Relaxed structures: Fe(110) on CaWO4(001) (scheelite structure)

The metal film is strained to fit the substrate, and the learned potential PET-MAD placed it. DFT then relaxed the substrate's upper half and the film's two nearest planes, with the rest of the film rigid.

The strained film alone (36 Fe atoms), relaxed in r2SCAN+rVV10:
36
Lattice="5.2165 5.2165 0 -5.2165 5.2165 0 0 0 28.4858" pbc="T T F"
Fe -0.828 0.926 17.608
Fe -2.615 2.618 17.613
Fe 0.588 2.991 17.571
Fe 2.996 4.059 17.61
Fe -1.189 4.691 17.603
Fe 1.197 5.746 17.604
Fe -2.986 6.38 17.609
Fe -0.577 7.449 17.573
Fe 0.817 9.529 17.606
Fe 0.878 4.352 19.52
Fe -0.873 6.082 19.52
Fe -2.605 7.826 19.497
Fe 0.524 1.223 19.57
Fe -1.209 2.965 19.552
Fe -2.965 4.687 19.554
Fe 2.963 5.756 19.556
Fe 1.207 7.478 19.554
Fe -0.525 9.221 19.572
Fe -0.871 0.874 21.583
Fe -2.61 2.612 21.583
Fe 0.288 3.192 21.583
Fe 3.187 3.772 21.583
Fe -4.348 4.351 21.583
Fe -1.45 4.931 21.583
Fe 1.448 5.511 21.583
Fe -3.189 6.67 21.583
Fe -0.291 7.249 21.583
Fe 0.578 1.163 23.602
Fe -1.161 2.902 23.602
Fe 1.737 3.482 23.602
Fe -2.899 4.641 23.602
Fe -0.001 5.221 23.602
Fe 2.897 5.8 23.602
Fe -1.74 6.96 23.602
Fe 1.158 7.539 23.602
Fe -0.581 9.278 23.602

The substrate's slab alone (8 Ca, 32 O and 8 W atoms), relaxed in r2SCAN+rVV10:
48
Lattice="5.2165 5.2165 0 -5.2165 5.2165 0 0 0 28.4858" pbc="T T F"
O -4.063 4.341 5.501
O 1.153 4.341 5.501
O -1.148 6.101 5.5
O 4.069 6.101 5.5
W 0.002 0.004 6.503
Ca -2.606 2.612 6.505
Ca 2.61 2.612 6.505
W 0.002 5.221 6.503
O 0.915 1.295 7.402
O -0.913 3.931 7.402
O 0.915 6.512 7.402
O -0.913 9.147 7.402
O -3.472 3.975 8.285
O 1.745 3.975 8.285
O -1.743 6.466 8.287
O 3.473 6.466 8.287
Ca 0.001 2.611 9.237
W -2.607 5.219 9.245
W 2.61 5.219 9.245
Ca 0.001 7.827 9.237
O -1.349 4.403 10.221
O 3.867 4.403 10.221
O -3.867 6.03 10.221
O 1.349 6.03 10.221
O -1.374 1.789 11.102
O 1.375 3.428 11.101
O -1.374 7.005 11.102
O 1.375 8.645 11.101
Ca 0.001 0.001 12.074
W -2.607 2.609 12.097
W 2.609 2.609 12.097
Ca 0.001 5.217 12.074
O -1.725 3.858 13.04
O 3.492 3.858 13.04
O -3.49 6.576 13.041
O 1.726 6.576 13.041
O -0.927 1.326 13.909
O 0.93 3.892 13.908
O -0.927 6.543 13.909
O 0.93 9.108 13.908
W 0.003 2.608 14.806
Ca -2.606 5.217 14.813
Ca 2.61 5.217 14.813
W 0.003 7.825 14.806
O 1.143 1.721 15.811
O -1.137 3.496 15.812
O 1.143 6.937 15.811
O -1.137 8.713 15.812

The strained film alone (36 Fe atoms), relaxed in r2SCAN+rVV10:
36
Lattice="5.2165 5.2165 0 -5.2165 5.2165 0 0 0 28.4858" pbc="T T F"
Fe -0.096 3.372 18.178
Fe 2.802 3.952 18.178
Fe -1.835 5.111 18.178
Fe 1.063 5.69 18.178
Fe 3.961 6.27 18.178
Fe -3.574 6.85 18.178
Fe -0.676 7.429 18.178
Fe 2.222 8.009 18.178
Fe 0.483 9.748 18.178
Fe 0.191 1.346 20.102
Fe -1.548 3.085 20.102
Fe 1.35 3.665 20.102
Fe -3.286 4.824 20.102
Fe -0.388 5.404 20.102
Fe 2.51 5.983 20.102
Fe -2.127 7.143 20.102
Fe 0.771 7.722 20.102
Fe -0.968 9.461 20.102
Fe 1.633 1.662 22.087
Fe -0.105 3.401 22.087
Fe 2.793 3.98 22.087
Fe -1.844 5.14 22.087
Fe 1.054 5.719 22.087
Fe 3.952 6.299 22.087
Fe -0.685 7.458 22.087
Fe 2.213 8.038 22.087
Fe 0.474 9.777 22.087
Fe 0.184 1.372 24.106
Fe -1.555 3.111 24.106
Fe 1.344 3.691 24.106
Fe 4.242 4.27 24.106
Fe -3.293 4.85 24.106
Fe -0.395 5.429 24.106
Fe 2.503 6.009 24.106
Fe -2.134 7.168 24.106
Fe 0.764 7.748 24.106
